Relaxed structures from a DFT study of atomic Cl adsorbed on α-cristobalite SiO2(101) with 4.9 NH2 per nm²

They can include metastable forms and reference structures, such as a clean host or a free molecule. Learned potentials proposed many of the starting structures, and made any amorphous part.

A slab (ClH24N8O56Si32, net moment 1 μB), relaxed in r2SCAN+rVV10 with the first 40 atoms held:
121
Lattice="12.8567 0 0 -2.0524 12.6918 0 0 0 26" pbc="T T F"
H 7.08 2.814 5
H 3.353 5.987 5
H -0.375 9.16 5
H 8.755 12.333 5
H 1.73 0.184 5.474
H 10.859 3.357 5.474
H 7.132 6.53 5.474
H 3.405 9.703 5.474
O 5.86 1.102 6.332
O 2.133 4.275 6.332
O 11.262 7.448 6.332
O 7.535 10.621 6.332
Si 6.589 2.542 6.355
Si 2.862 5.715 6.355
Si -0.866 8.888 6.355
Si 8.264 12.061 6.355
Si 2.254 0.294 6.843
O 9.267 0.518 6.773
Si 11.383 3.467 6.843
O 5.539 3.691 6.773
Si 7.656 6.64 6.843
O 1.812 6.864 6.773
Si 3.929 9.813 6.843
O 10.941 10.037 6.773
O 0 2.816 6.898
O 9.129 5.989 6.898
O 5.402 9.162 6.898
O 1.675 12.335 6.898
Si 5.232 0.017 7.345
O 2.383 1.84 7.29
Si 1.505 3.19 7.345
O 11.512 5.013 7.29
Si 10.634 6.363 7.345
O 7.785 8.186 7.29
Si 6.907 9.536 7.345
O 4.058 11.358 7.29
O 7.806 2.577 7.414
O 4.078 5.75 7.414
O 0.351 8.923 7.414
O 9.48 12.096 7.414
Si 5.375 4.89 7.848
Si 1.651 8.067 7.847
Si 9.102 1.72 7.851
O 10.409 2.672 7.867
O 6.681 5.844 7.865
O 2.953 9.022 7.863
Si 10.778 11.238 7.853
O -0.775 12.192 7.865
O 5.259 0.655 8.824
O 1.532 3.811 8.835
O 10.695 6.985 8.833
O 6.933 10.162 8.83
O 5.164 4.296 9.332
O 1.457 7.494 9.341
O 8.881 1.179 9.358
O 10.572 10.672 9.353
Si 4.654 0.422 10.297
O 0.146 2.143 10.323
Si 0.931 3.558 10.306
O 9.264 5.323 10.267
Si 10.051 6.743 10.285
O 5.498 8.552 10.335
Si 6.322 9.942 10.305
O 1.819 11.697 10.321
O 3.626 1.616 10.647
O 9.02 7.937 10.608
O 5.331 11.168 10.645
O -0.091 4.754 10.676
Si 5.715 4.495 10.84
Si 9.449 1.324 10.864
Si 2.009 7.676 10.851
Si -1.727 10.821 10.865
O 10.917 0.671 10.958
O 7.19 3.838 10.959
O 3.472 7.021 11.011
O -0.249 10.191 10.985
O 5.864 6.057 11.201
O 9.577 2.884 11.323
Si 8.699 4.237 11.321
O 2.122 9.229 11.285
O -1.635 12.37 11.331
O 5.85 0.447 11.38
Si 12.435 1.06 11.385
O 2.102 3.58 11.417
O 11.206 6.731 11.423
Si 5.006 7.418 11.386
O 7.531 9.933 11.381
Si 1.273 10.605 11.384
Si 3.437 2.74 11.808
O 4.714 3.727 11.841
Si -0.303 5.908 11.79
O 0.97 6.908 11.825
Si 8.83 9.052 11.778
Si 5.105 12.279 11.809
O 8.458 0.557 11.883
O 10.139 10.008 11.859
N -0.248 1.727 12.949
N 8.859 4.969 12.899
N 1.492 11.261 12.942
H 8.843 5.983 13.025
N 5.302 7.989 12.957
H 12.244 2.666 13.081
H 1.319 12.253 13.079
H 5.036 8.931 13.217
N 3.236 2.014 13.335
N -0.548 5.175 13.323
N 8.624 8.243 13.27
N 4.857 11.539 13.321
H 7.652 8.053 13.504
H 9.418 4.515 13.606
H 3.883 11.415 13.574
H 12.328 1.147 13.728
H 2.282 1.93 13.663
H 5.242 7.341 13.729
H 1.162 10.736 13.739
H 0.296 4.822 13.759
H 11.82 5.745 14.001
H 3.868 2.277 14.075
H 9.11 8.606 14.076
H 5.4 11.857 14.108
Cl 6.874 4.843 14.341

A slab (ClH24N8O56Si32, net moment 1 μB), relaxed in r2SCAN+rVV10 with the first 40 atoms held:
121
Lattice="12.8567 0 0 -2.0524 12.6918 0 0 0 26" pbc="T T F"
H 7.08 2.814 5
H 3.353 5.987 5
H -0.375 9.16 5
H 8.755 12.333 5
H 1.73 0.184 5.474
H 10.859 3.357 5.474
H 7.132 6.53 5.474
H 3.405 9.703 5.474
O 5.86 1.102 6.332
O 2.133 4.275 6.332
O 11.262 7.448 6.332
O 7.535 10.621 6.332
Si 6.589 2.542 6.355
Si 2.862 5.715 6.355
Si -0.866 8.888 6.355
Si 8.264 12.061 6.355
Si 2.254 0.294 6.843
O 9.267 0.518 6.773
Si 11.383 3.467 6.843
O 5.539 3.691 6.773
Si 7.656 6.64 6.843
O 1.812 6.864 6.773
Si 3.929 9.813 6.843
O 10.941 10.037 6.773
O 0 2.816 6.898
O 9.129 5.989 6.898
O 5.402 9.162 6.898
O 1.675 12.335 6.898
Si 5.232 0.017 7.345
O 2.383 1.84 7.29
Si 1.505 3.19 7.345
O 11.512 5.013 7.29
Si 10.634 6.363 7.345
O 7.785 8.186 7.29
Si 6.907 9.536 7.345
O 4.058 11.358 7.29
O 7.806 2.577 7.414
O 4.078 5.75 7.414
O 0.351 8.923 7.414
O 9.48 12.096 7.414
Si 1.648 8.063 7.848
Si 10.781 11.24 7.847
Si 9.103 1.719 7.853
O 10.407 2.673 7.866
Si 5.374 4.894 7.851
O 6.681 5.845 7.866
O 2.954 9.016 7.864
O -0.774 12.195 7.863
O 5.258 0.643 8.83
O 1.533 3.829 8.824
O 10.66 6.984 8.835
O 6.967 10.159 8.832
O 1.437 7.467 9.331
O 10.587 10.668 9.342
O 8.898 1.153 9.353
O 5.155 4.353 9.358
Si 4.647 0.425 10.306
O 0.145 2.18 10.321
Si 0.927 3.596 10.296
O 9.274 5.32 10.324
Si 10.06 6.734 10.307
O 5.536 8.499 10.269
Si 6.323 9.919 10.285
O 1.771 11.727 10.339
O 3.657 1.652 10.644
O -0.101 4.791 10.645
O 5.293 11.114 10.607
O 9.04 7.93 10.678
Si 1.988 7.667 10.839
Si 9.455 1.304 10.865
Si 5.722 4.499 10.865
Si -1.717 10.851 10.852
O 10.933 0.674 10.985
O 7.19 3.846 10.959
O 3.463 7.011 10.958
O -0.254 10.196 11.013
O 2.137 9.231 11.196
O 9.548 2.853 11.328
O 5.85 6.059 11.323
Si 4.972 7.412 11.321
O -1.605 12.404 11.286
O 5.857 0.418 11.381
Si 12.455 1.088 11.384
O 2.123 3.621 11.381
Si 8.708 4.235 11.385
O 11.233 6.754 11.417
O 7.479 9.909 11.421
Si 1.281 10.591 11.387
Si 3.43 2.763 11.809
Si -0.29 5.914 11.807
O 0.988 6.901 11.841
Si 8.826 9.086 11.792
O 10.1 10.084 11.827
Si 5.104 12.229 11.778
O 8.464 0.493 11.86
O 4.731 3.733 11.884
N -0.184 1.744 12.942
N 5.131 8.142 12.9
N 8.884 4.899 12.951
H 5.121 9.156 13.026
N 1.581 11.153 12.96
H -0.354 2.738 13.077
H 8.523 5.839 13.085
H 1.311 12.091 13.23
N 3.186 2.022 13.321
N -0.49 5.186 13.333
N 8.574 8.36 13.327
N 4.897 11.418 13.269
H 3.924 11.226 13.499
H 2.212 1.897 13.577
H 5.681 7.683 13.611
H 12.341 1.222 13.739
H 8.604 4.319 13.729
H 11.414 5.102 13.662
H 1.532 10.497 13.727
H 9.416 8.027 13.781
H 8.061 8.926 13.989
H 3.731 2.338 14.107
H 0.142 5.45 14.074
H 5.376 11.787 14.077
Cl 3.138 8.029 14.336
